Relaxed structures from a DFT study of interstitial H near the interface of amorphous Al2O3 on amorphous InGaZn4O7

They can include metastable forms and reference structures, such as a clean host or a free molecule. Learned potentials proposed many of the starting structures, and made any amorphous part.

A periodic cell (Al52Ga11HIn11O155Zn44, charge -1), relaxed in r2SCAN:
274
Lattice="11 0 0 0 11 0 0 0 25.5228" pbc="T T T"
O 2.221 0.252 0.14
Al 3.652 1.281 0.126
Zn 3.663 4.305 0.141
Zn 0.56 1.24 0.177
O 5.619 3.921 0.203
Zn 2.443 6.79 0.167
O 8.623 7.751 0.161
Zn 5.126 8.601 0.331
Al 10.713 4.568 0.372
Zn 10.591 7.924 0.414
Ga 6.673 0.472 0.515
O 7.058 9.71 0.559
In 7.599 5.81 0.657
O 3.239 8.739 0.754
Zn 8.659 2.26 1.418
O 6.031 7.189 1.408
O 3.032 5.579 1.48
O 10.453 1.518 1.84
O 4.028 1.843 1.76
O 6.92 1.321 2.129
O 7.823 3.934 2.077
O 0.829 7.636 2.109
In 7.777 8.442 2.108
O 10.873 4.484 2.164
In 5.778 3.173 2.304
Zn 4.5 6.52 2.396
Zn 1.363 5.763 2.546
O 8.653 6.568 2.561
Zn 2.377 8.853 2.575
Zn 10.759 10.878 2.829
O 9.553 9.359 2.968
Ga 3.074 0.925 3.084
O 1.71 10.634 3.081
Zn 0.355 2.775 3.151
O 4.914 4.864 3.326
In 8.969 4.803 3.646
Zn 10.496 7.687 3.566
O 3.809 7.901 3.626
O 6.967 9.56 3.651
O 2.18 2.416 3.808
Zn 6.333 0.6 3.863
O 4.43 10.966 3.858
O 5.545 2.497 4.389
O 1.964 5.462 4.43
Zn 5.282 8.94 4.452
In 3.441 3.85 4.641
Ga 8.661 10.001 4.607
O 10.226 3.345 4.712
O 10.306 0.147 4.811
Zn 5.76 5.736 4.846
O 0.93 8.352 4.894
O 9.966 6.289 5.033
Zn 2.62 7.297 5.08
Zn 1.047 10.296 5.227
O 7.585 5.002 5.288
O 7.69 0.418 5.369
O 6.364 7.368 5.585
Zn 4.319 0.498 5.734
In 0.401 4.817 5.742
O 8.935 8.621 5.795
Zn 9.459 1.568 5.917
Ga 8.14 6.847 5.921
O 4.652 4.644 6.092
O 2.462 0.227 6.199
In 6.474 3.226 6.183
O 5.103 9.742 6.218
In 10.753 7.936 6.638
O 1.848 3.574 6.663
O 3.277 7.723 6.84
Zn 6.678 10.781 6.931
Zn 1.544 1.645 7.021
O 5.423 1.446 7.057
O 8.22 2.456 7.145
Zn 5.375 8.144 7.265
O 0.59 6.144 7.435
Zn 2.819 9.582 7.437
O 0.776 9.501 7.476
O 10.729 1.489 7.594
O 8.761 6.888 7.74
Zn 4.685 5.098 7.979
O 6.26 4.028 8.204
Zn 2.367 6.774 8.223
O 6.779 9.589 8.444
Zn 9.712 2.865 8.544
Ga 1.978 3.824 8.528
O 5.589 6.741 8.549
Zn 4.242 1.176 8.583
Zn 0.056 10.852 8.645
Zn 6.995 2.334 8.788
O 2.57 2.108 8.895
Zn 7.296 5.62 8.866
Zn 10.246 5.709 8.944
O 3.859 10.29 8.932
O 3.122 5.113 9.127
In 8.38 8.495 9.194
O 8.791 4.467 9.339
O 0.4 3.997 9.425
O 9.527 10.155 9.698
O 2.342 7.735 9.834
O 5.689 1.387 9.939
O 8.562 2.04 10.062
Zn 5.701 10.219 10.079
O 10.399 7.16 10.224
O 1.168 10.975 10.26
O 7.515 7.062 10.431
Zn 5.51 7.279 10.407
In 2.839 9.604 10.7
Ga 8.566 0.382 10.835
In 2.138 1.698 10.995
Ga 1.05 7.265 11.026
Ga 8.411 3.677 11.104
Zn 3.445 5.112 11.228
O 6.583 3.913 11.315
O 4.757 8.843 11.257
O 7.186 10.351 11.339
Ga 5.398 2.474 11.386
Zn 0.397 4.387 11.394
Zn 10.785 10 11.424
O 3.692 3.188 11.504
O 3.471 0.305 11.831
O 9.594 4.939 11.837
Zn 8.96 6.942 11.755
O 4.905 6.153 11.945
O 1.679 5.777 12.018
O 1.18 8.803 12.02
O 9.781 0.442 12.2
O 0.712 2.654 12.184
O 9.388 8.662 12.619
Zn 6.443 5.316 12.746
O 8.417 2.634 12.844
Zn 4.697 7.856 13.007
Zn 7.723 9.581 13.028
O 5.605 1.629 13.119
Ga 10.153 1.999 13.174
Al 4.096 0.513 13.439
O 7.971 6.245 13.581
Zn 10.993 8.569 13.678
Zn 9.628 5.279 13.802
O 2.979 7.527 13.9
Zn 4.275 3.272 14.027
Al 1.964 6.067 14.02
Ga 7.078 2.454 14.091
O 6.323 8.358 14.084
Zn 1.551 2.661 14.154
O 2.683 4.42 14.192
O 0.171 6.653 14.182
O 3.174 1.656 14.298
O 6.145 4.101 14.294
O 10.449 3.695 14.386
O 4.194 9.971 14.378
O 0.156 1.241 14.475
O 7.189 10.673 14.581
O 1.222 9.615 14.775
Al 7.528 7.318 14.951
Al 2.818 8.887 15.017
Al 5.782 9.795 15.262
Al 0.34 10.932 15.556
O 7.79 1.928 15.71
O 9.006 7.795 15.808
Al 8.121 0.221 15.946
O 1.739 5.962 15.944
Al 5.836 4.816 16.032
O 4.262 5.721 16.015
Al 0.127 6.712 16.024
O 9.675 10.403 15.959
O 4.567 3.284 16.096
Al 10.711 3.729 16.108
Al 2.914 4.457 16.121
O 1.453 3.21 16.23
O 6.677 6.43 16.168
O 5.311 0.209 16.549
O 10.075 5.382 16.555
O 3.063 8.365 16.668
O 6.422 8.973 16.703
O 7.392 4.174 16.912
O 0.277 8.183 16.99
Al 9.663 8.934 16.985
O 0.981 0.382 17.062
Al 4.834 1.847 17.066
O 9.817 2.815 17.262
Al 3.412 6.549 17.427
Al 1.599 1.909 17.465
Al 7.907 2.513 17.523
Al 8.549 5.338 17.533
O 7.704 0.205 17.696
Al 6.357 7.486 17.767
O 3.296 1.641 17.918
O 3.01 4.718 17.904
Al 1.813 8.738 18.039
Al 6.083 10.323 17.991
O 6.117 2.454 18.178
O 4.957 6.584 18.443
O 7.701 6.555 18.481
O 9.223 9.415 18.64
O 2.31 7.168 18.702
O 1.047 2.82 18.87
O 2.66 10.086 18.888
O 5.87 8.874 19.041
Al 10.164 3.055 19.144
O 9.2 4.615 19.097
Al 8.903 0.172 19.233
O 8.697 1.969 19.164
O 5.231 0.306 19.347
Al 3.484 0.527 19.296
O 0.578 9.117 19.324
Al 2.457 3.977 19.352
Al 5.739 3.118 19.752
Al 10.11 8.487 19.974
O 3.914 3.069 20.098
O 6.45 4.725 20.084
O 1.255 5.066 20.106
Al 8.159 5.66 20.118
Al 5.188 5.973 20.088
O 10.641 0.439 20.222
Al 1.205 10.428 20.229
Al 2.041 6.742 20.401
O 9.062 7.173 20.38
Al 4.932 8.683 20.535
O 7.761 10.808 20.58
H 0.441 7.356 20.659
O 2.431 0.671 20.754
O 3.643 5.578 20.751
Al 6.14 0.396 20.941
O 10.565 3.059 20.995
O 3.232 8.276 21.015
O 5.888 2.128 21.209
O 5.826 7.23 21.186
Al 0.695 4.284 21.525
O 9.654 9.223 21.608
O 5.212 10.031 21.63
Al 10.738 1.46 21.71
Al 4.181 2.662 21.888
O 8.512 5.543 21.993
Al 9.06 7.324 22.126
O 2.301 3.652 22.192
O 1.9 6.452 22.241
O 1.008 10.08 22.196
Al 8.458 10.465 22.199
Al 2.353 0.317 22.539
O 9.232 1.132 22.536
Al 3.368 5.316 22.602
O 3.953 1.14 22.799
Al 2.972 8.038 22.757
O 4.758 4.072 22.878
O 6.826 0.324 22.963
O 1.049 1.571 23.034
O 10.874 4.752 23.046
O 7.674 7.961 22.97
Al 6.004 7.258 23.055
Al 9.014 4.576 23.338
O 4.244 6.854 23.251
O 10.452 7.48 23.255
Al 10.675 9.312 23.266
O 7.601 3.39 23.399
Al 5.053 10.569 23.381
Al 7.89 1.657 23.537
O 3.243 9.843 23.512
Al 0.794 6.333 23.671
Al 1.702 3.222 23.894
O 9.01 9.943 23.859
Al 6.104 4.234 24.009
O 5.794 8.892 24.066
O 2.386 5.057 24.229
O 6.6 5.902 24.178
O 1.91 7.861 24.204
Al 7.765 8.882 24.534
O 3.075 2.672 24.852
Al 2.151 9.543 25.028
O 0.331 9.588 25.004
O 5.069 0.374 25.11
O 9.113 4.723 25.132
O 0.444 3.124 25.199
O 8.017 1.467 25.265
O 0.383 6.134 25.449

A periodic cell (Al52Ga11HIn11O155Zn44, charge -1), relaxed in r2SCAN:
274
Lattice="11 0 0 0 11 0 0 0 25.5228" pbc="T T T"
O 5.473 3.886 0.145
Zn 3.518 4.373 0.059
O 8.554 7.732 0.156
Zn 0.558 1.338 0.263
Al 10.673 4.562 0.337
Zn 5.073 8.623 0.405
Ga 6.623 0.481 0.519
Zn 2.181 7.025 0.464
Zn 10.489 7.879 0.5
O 6.992 9.71 0.57
In 7.544 5.78 0.711
O 3.189 8.875 0.778
O 2.968 5.593 1.417
O 5.983 7.183 1.412
Zn 8.594 2.283 1.454
O 3.912 1.871 1.646
O 10.397 1.531 1.821
O 6.837 1.353 2.112
O 7.711 3.956 2.059
O 10.848 4.448 2.116
O 0.873 7.583 2.078
In 7.737 8.428 2.14
In 5.657 3.18 2.301
Zn 4.446 6.493 2.4
O 8.646 6.551 2.522
Zn 1.346 5.647 2.618
Zn 2.361 8.91 2.678
Zn 10.73 10.88 2.832
O 1.675 10.7 2.892
Ga 3.041 0.957 3.038
O 9.543 9.328 2.969
Zn 0.32 2.756 3.178
O 4.849 4.862 3.345
In 8.925 4.792 3.642
Zn 10.523 7.684 3.562
O 3.792 7.902 3.616
O 6.957 9.576 3.664
Zn 6.334 0.598 3.847
O 2.156 2.432 3.788
O 4.408 10.966 3.769
O 5.449 2.47 4.418
Zn 5.236 8.986 4.444
O 1.934 5.467 4.475
Ga 8.662 10.005 4.631
O 10.174 3.336 4.702
In 3.401 3.837 4.737
O 10.3 0.151 4.802
Zn 5.739 5.772 4.839
O 0.969 8.41 4.831
O 9.944 6.337 5.016
Zn 2.621 7.279 5.097
O 7.559 5.019 5.277
Zn 1.012 10.341 5.34
O 7.684 0.444 5.351
Zn 4.359 0.65 5.63
O 6.376 7.413 5.561
In 0.35 4.809 5.79
Zn 9.456 1.616 5.881
Ga 8.154 6.867 5.91
O 8.936 8.671 5.881
O 2.514 0.311 6.14
O 4.685 4.679 6.117
In 6.477 3.265 6.188
O 5.027 9.805 6.213
In 10.806 7.974 6.605
O 1.912 3.601 6.665
O 3.321 7.728 6.836
Zn 6.652 10.818 6.905
Zn 1.562 1.686 6.998
O 5.452 1.484 7.064
O 8.232 2.481 7.148
Zn 5.406 8.155 7.223
Zn 2.995 9.656 7.314
O 0.867 9.563 7.399
O 0.622 6.203 7.452
O 10.756 1.501 7.584
O 8.733 6.838 7.741
Zn 4.717 5.138 7.991
O 6.277 4.042 8.249
Zn 2.394 6.828 8.236
O 6.776 9.626 8.419
Zn 9.739 2.897 8.508
Ga 2.023 3.861 8.527
Zn 4.268 1.212 8.564
O 5.63 6.778 8.55
Zn 0.1 10.855 8.611
Zn 7.027 2.33 8.769
Zn 7.338 5.628 8.832
O 2.624 2.156 8.947
Zn 10.287 5.733 8.924
O 3.904 10.326 8.933
In 8.379 8.502 9.087
O 3.163 5.14 9.17
O 0.448 4.018 9.436
O 8.836 4.484 9.361
O 9.564 10.128 9.685
O 5.719 1.404 9.944
O 2.425 7.729 9.89
O 8.609 2.044 10.073
Zn 5.734 10.241 10.06
O 10.487 7.139 10.264
O 1.195 10.975 10.254
O 7.566 7.111 10.433
Zn 5.567 7.308 10.398
In 2.883 9.633 10.668
Ga 8.603 0.366 10.796
In 2.164 1.716 10.984
Ga 8.47 3.689 11.087
Ga 1.125 7.263 11.064
Zn 3.512 5.133 11.187
O 4.797 8.866 11.264
Ga 5.459 2.477 11.388
O 6.653 3.899 11.382
Zn 0.442 4.413 11.371
Zn 10.823 9.967 11.366
O 7.204 10.386 11.354
O 3.776 3.222 11.664
Zn 9.027 6.957 11.704
O 3.481 0.332 11.842
O 9.639 4.951 11.854
O 4.971 6.152 11.954
O 1.74 5.777 12.084
O 1.217 8.813 12.063
O 9.804 0.388 12.192
O 0.749 2.671 12.189
O 9.412 8.617 12.699
Zn 6.508 5.32 12.759
O 8.499 2.65 12.9
Zn 4.744 7.852 12.964
Zn 7.762 9.574 12.998
O 5.663 1.61 13.136
Ga 10.207 1.951 13.106
Al 4.131 0.558 13.432
O 8.017 6.213 13.648
Zn 0.046 8.6 13.69
Zn 9.689 5.287 13.787
Zn 4.279 3.315 13.902
O 3.037 7.536 13.906
Al 2.027 6.082 13.999
Ga 7.12 2.436 14.085
O 6.334 8.299 14.124
Zn 1.575 2.707 14.155
O 3.211 1.69 14.324
O 6.173 4.072 14.328
O 2.717 4.45 14.282
O 0.268 6.684 14.274
O 4.237 10 14.34
O 10.578 3.774 14.419
O 0.193 1.28 14.458
O 7.224 10.605 14.607
Al 2.878 8.938 14.942
O 1.26 9.648 14.864
Al 7.576 7.306 14.975
Al 5.794 9.743 15.241
Al 0.387 0.021 15.578
O 7.81 1.883 15.742
Al 8.149 0.177 15.948
O 9.017 7.824 15.888
Al 5.891 4.747 16.043
O 9.736 10.424 15.959
Al 10.766 3.777 16.129
O 4.368 5.692 16.053
O 1.877 6.035 16.084
Al 0.234 6.708 16.079
O 4.581 3.255 16.159
Al 2.997 4.41 16.171
O 1.498 3.268 16.306
O 6.872 6.342 16.27
O 5.312 0.154 16.558
O 10.13 5.432 16.636
O 3.197 8.44 16.599
O 6.332 8.889 16.706
O 7.401 4.135 16.988
Al 9.734 8.972 16.969
O 0.897 0.556 17.103
Al 4.812 1.779 17.071
O 0.334 8.203 17.081
O 9.864 2.839 17.255
Al 3.454 6.491 17.394
Al 7.946 2.505 17.487
Al 8.494 5.43 17.48
Al 1.611 2.022 17.575
O 7.745 0.012 17.701
Al 6.398 7.465 17.804
Al 1.928 8.691 17.809
O 3.283 1.549 17.97
O 3.063 4.703 17.996
Al 6.081 10.251 17.969
O 6.16 2.299 18.165
O 4.974 6.606 18.448
O 7.754 6.609 18.598
O 2.362 7.211 18.625
O 9.489 9.443 18.67
O 2.225 10.047 18.851
O 1.094 2.989 18.985
O 8.722 1.915 19.094
Al 10.143 3.049 19.093
O 9.23 4.631 19.073
O 6.03 8.832 19.088
Al 8.925 0.146 19.224
O 5.102 0.125 19.349
Al 3.348 0.343 19.27
H 0.271 5.504 19.342
Al 2.598 4.104 19.576
Al 5.801 3.053 19.688
O 6.447 4.671 20.008
O 0.936 5.423 20.044
Al 5.163 5.896 20.047
O 4.013 3.047 20.138
Al 8.18 5.639 20.135
Al 10.007 8.526 20.067
O 10.666 0.297 20.238
O 0.737 8.463 20.178
O 9.398 6.981 20.449
Al 2.07 7.114 20.352
Al 1.165 10.202 20.428
O 3.499 5.553 20.569
Al 5.083 8.612 20.56
O 7.777 10.786 20.552
O 2.456 0.426 20.803
Al 6.134 0.302 20.886
O 10.441 3.04 20.928
O 3.347 8.331 20.977
O 6.014 2.046 21.13
O 5.849 7.101 21.165
Al 0.43 4.376 21.445
O 9.516 9.189 21.635
Al 10.726 1.444 21.67
O 5.332 9.932 21.667
Al 4.414 2.565 21.852
O 2.078 3.864 21.864
O 8.346 5.561 21.988
O 1.823 6.657 22.101
Al 9.039 7.307 22.177
Al 8.409 10.474 22.239
O 0.911 10.134 22.377
O 9.232 1.122 22.534
Al 3.246 5.315 22.468
Al 2.351 0.334 22.61
O 4.012 1.107 22.738
O 4.697 4.069 22.766
Al 3.006 8.05 22.774
O 1.09 1.684 22.855
O 6.839 0.305 22.974
O 10.705 4.842 22.966
O 7.627 7.945 22.976
O 4.216 6.775 23.119
Al 5.984 7.185 23.074
O 10.447 7.501 23.251
O 7.508 3.368 23.378
Al 8.863 4.618 23.364
Al 10.616 9.311 23.409
Al 5.079 10.511 23.393
O 3.261 9.813 23.452
Al 7.888 1.655 23.561
Al 1.633 3.266 23.736
Al 0.82 6.364 23.668
O 8.959 9.934 23.899
Al 6 4.209 24.005
O 2.237 5.05 24.007
O 5.738 8.821 24.093
O 6.573 5.849 24.163
O 1.962 7.83 24.228
Al 7.697 8.865 24.565
O 3.056 2.744 24.657
Al 2.114 9.561 25.003
O 5.037 0.387 25.061
O 0.412 3.155 25.081
O 9.052 4.712 25.13
O 0.301 9.493 25.098
O 2.155 0.352 25.314
O 7.987 1.466 25.277
O 0.33 6.133 25.41
Al 3.614 1.356 25.513

A periodic cell (Al52Ga11HIn11O155Zn44, charge -1), relaxed in r2SCAN:
274
Lattice="11 0 0 0 11 0 0 0 25.5228" pbc="T T T"
Zn 3.557 4.39 0.045
Al 3.601 1.34 0.051
Zn 0.54 1.323 0.197
O 5.507 3.884 0.181
O 8.546 7.741 0.174
Al 10.665 4.576 0.363
Zn 2.242 6.939 0.358
Zn 10.503 7.896 0.449
Zn 5.069 8.619 0.376
Ga 6.632 0.487 0.519
O 6.996 9.719 0.579
In 7.541 5.806 0.667
O 3.187 8.818 0.79
Zn 8.609 2.286 1.438
O 2.978 5.59 1.45
O 5.99 7.189 1.436
O 3.943 1.85 1.714
O 10.418 1.541 1.841
O 6.863 1.347 2.13
O 7.752 3.966 2.074
O 0.851 7.589 2.109
In 7.738 8.442 2.118
O 10.84 4.464 2.154
In 5.691 3.179 2.279
Zn 4.446 6.506 2.396
Zn 1.343 5.696 2.595
O 8.667 6.584 2.572
Zn 2.349 8.876 2.631
Zn 10.725 10.878 2.805
O 9.534 9.353 2.949
O 1.669 10.657 3.044
Ga 3.041 0.932 3.063
Zn 0.326 2.761 3.171
O 4.855 4.861 3.329
In 8.939 4.802 3.646
Zn 10.469 7.673 3.552
O 3.781 7.895 3.634
O 6.942 9.574 3.648
O 2.152 2.414 3.812
O 4.393 10.968 3.839
Zn 6.296 0.612 3.865
O 5.493 2.503 4.383
Zn 5.268 8.926 4.448
O 1.948 5.445 4.457
Ga 8.637 10.006 4.596
O 10.197 3.343 4.714
In 3.421 3.82 4.681
O 10.277 0.148 4.796
Zn 5.734 5.724 4.838
O 0.905 8.348 4.876
O 9.953 6.273 5.041
Zn 2.594 7.289 5.092
O 7.56 4.996 5.283
Zn 0.994 10.289 5.255
O 7.667 0.427 5.358
O 6.341 7.361 5.565
Zn 4.288 0.481 5.723
In 0.378 4.796 5.76
O 8.918 8.614 5.767
Zn 9.443 1.556 5.926
Ga 8.117 6.846 5.912
O 4.648 4.637 6.104
O 2.436 0.205 6.193
In 6.457 3.211 6.186
O 5.099 9.741 6.206
In 10.727 7.913 6.632
O 1.846 3.553 6.658
O 3.257 7.722 6.845
Zn 6.66 10.791 6.928
O 5.395 1.442 7.034
Zn 1.541 1.623 7.043
O 8.213 2.45 7.147
Zn 5.349 8.148 7.258
O 0.59 6.132 7.436
O 0.743 9.493 7.46
Zn 2.788 9.576 7.452
O 10.723 1.463 7.6
O 8.768 6.896 7.723
Zn 4.703 5.102 7.983
O 6.275 4.029 8.207
Zn 2.357 6.77 8.237
O 6.773 9.61 8.449
Ga 2.003 3.808 8.524
O 5.609 6.745 8.527
Zn 4.256 1.155 8.585
Zn 9.736 2.851 8.553
Zn 0.062 10.83 8.68
Zn 7.028 2.345 8.802
O 2.579 2.088 8.884
Zn 7.325 5.612 8.854
O 3.848 10.276 8.928
Zn 10.284 5.692 8.968
O 3.136 5.105 9.119
In 8.374 8.503 9.17
O 8.819 4.458 9.339
O 0.429 3.978 9.428
O 9.527 10.137 9.704
O 5.715 1.387 9.921
O 2.363 7.714 9.853
O 8.598 2.033 10.075
Zn 5.716 10.228 10.097
O 10.453 7.13 10.243
O 1.172 10.958 10.289
O 7.539 7.051 10.4
Zn 5.533 7.266 10.387
In 2.848 9.587 10.718
Ga 8.598 0.365 10.839
In 2.165 1.683 10.992
Ga 8.454 3.663 11.118
Ga 1.083 7.274 11.082
Zn 3.488 5.101 11.207
O 4.788 8.83 11.236
O 6.624 3.896 11.317
Ga 5.43 2.465 11.379
Zn 0.45 4.378 11.396
O 7.182 10.402 11.379
O 3.727 3.18 11.472
Zn 10.815 9.954 11.521
Zn 8.99 6.92 11.713
O 3.547 0.313 11.784
O 9.644 4.92 11.839
O 4.954 6.132 11.934
O 1.739 5.76 12.033
O 1.235 8.794 12.081
O 9.802 0.429 12.212
O 0.756 2.646 12.186
O 9.397 8.668 12.533
Zn 6.478 5.28 12.747
O 8.452 2.622 12.869
Zn 4.77 7.851 12.978
Zn 7.768 9.618 13.045
O 5.65 1.649 13.132
Ga 10.194 1.991 13.167
Al 4.146 0.533 13.401
O 8.015 6.217 13.54
Zn 9.714 5.303 13.805
O 3.062 7.536 13.87
Zn 10.744 8.522 13.917
Al 2.074 6.074 13.981
Ga 7.139 2.421 14.133
Zn 4.347 3.253 14.06
O 6.349 8.335 14.099
O 3.196 1.665 14.241
Zn 1.578 2.666 14.179
O 2.78 4.44 14.226
O 6.239 4.09 14.345
O 0.31 6.598 14.251
O 4.237 9.994 14.318
O 10.504 3.69 14.365
O 0.175 1.238 14.475
O 7.224 10.652 14.639
O 1.192 9.616 14.787
Al 7.641 7.347 14.873
Al 2.827 8.945 14.901
Al 5.787 9.77 15.269
O 9.187 8.038 15.366
Al 0.34 10.959 15.596
O 7.806 1.906 15.791
Al 8.145 0.189 16.031
O 4.466 5.707 16.039
O 1.977 6.037 16.026
O 4.587 3.229 16.116
Al 10.74 3.746 16.089
Al 3.051 4.419 16.14
Al 6.017 4.832 16.055
Al 0.325 6.653 16.092
O 9.709 10.412 16.084
O 1.504 3.281 16.237
O 7.03 6.452 16.263
O 10.152 5.402 16.513
O 5.307 0.174 16.554
O 3.195 8.476 16.558
O 6.361 8.918 16.729
O 0.996 0.52 17.045
O 7.47 4.231 16.989
O 0.386 8.21 16.974
Al 9.674 8.789 16.975
Al 4.836 1.799 17.106
O 9.884 2.832 17.252
Al 3.468 6.508 17.369
Al 1.617 2.02 17.517
Al 7.979 2.608 17.54
Al 8.544 5.615 17.545
H 9.204 7.313 17.656
O 7.693 0.054 17.765
Al 1.928 8.701 17.791
O 3.286 1.569 17.949
O 3.108 4.713 17.93
Al 6.368 7.504 17.86
Al 6.059 10.28 17.988
O 6.155 2.388 18.195
O 4.923 6.649 18.45
O 2.361 7.217 18.592
O 9.519 9.514 18.671
O 7.459 6.464 18.767
O 1.094 2.956 18.922
O 2.215 10.041 18.868
O 8.773 1.949 19.118
Al 10.195 3.124 19.094
O 9.19 4.645 19.066
O 5.966 8.873 19.113
Al 8.932 0.172 19.231
O 5.067 0.174 19.326
Al 3.303 0.377 19.264
Al 2.517 4.188 19.481
Al 5.698 3.061 19.742
Al 5.209 5.931 20.048
Al 9.964 8.5 20.026
O 3.901 3.063 20.13
O 1.135 5.299 20.065
O 6.393 4.618 20.161
Al 8.134 5.573 20.182
O 0.695 8.408 20.173
O 10.678 0.287 20.297
Al 1.996 6.978 20.313
O 9.266 7.004 20.448
Al 1.156 10.145 20.432
O 3.577 5.566 20.63
Al 5.008 8.634 20.582
O 7.751 10.83 20.569
O 2.434 0.423 20.816
Al 6.088 0.327 20.851
O 10.515 3.063 20.947
O 3.279 8.333 20.984
O 5.871 2.036 21.179
O 5.82 7.157 21.206
Al 0.566 4.382 21.428
O 9.507 9.184 21.643
Al 10.723 1.463 21.675
O 5.272 9.986 21.669
Al 4.231 2.612 21.871
O 8.371 5.535 22.043
O 2.169 3.763 22.065
O 1.815 6.625 22.139
Al 9.008 7.301 22.173
Al 8.404 10.491 22.228
O 0.947 10.05 22.386
O 9.22 1.142 22.543
Al 3.275 5.331 22.5
Al 2.325 0.311 22.602
O 3.931 1.141 22.821
O 4.686 4.064 22.843
Al 2.947 8.061 22.752
O 6.828 0.302 23.033
O 1.042 1.617 22.956
O 10.784 4.801 22.986
O 7.616 7.923 23.013
Al 5.952 7.212 23.082
O 4.186 6.823 23.177
O 10.415 7.478 23.275
O 7.538 3.373 23.417
Al 8.95 4.571 23.356
Al 10.601 9.294 23.373
Al 5.054 10.56 23.398
O 3.246 9.83 23.507
Al 7.88 1.652 23.568
Al 0.8 6.349 23.663
Al 1.62 3.269 23.787
O 8.957 9.939 23.899
Al 6.023 4.209 24.006
O 2.267 5.093 24.106
O 5.739 8.858 24.101
O 6.51 5.874 24.219
O 1.913 7.854 24.232
Al 7.688 8.881 24.551
O 2.987 2.734 24.79
Al 2.102 9.555 25.019
O 5.032 0.399 25.106
O 0.371 3.155 25.125
O 9.058 4.728 25.14
O 0.278 9.525 25.101
O 8.007 1.469 25.295
O 0.326 6.141 25.441
O 2.159 0.306 25.518
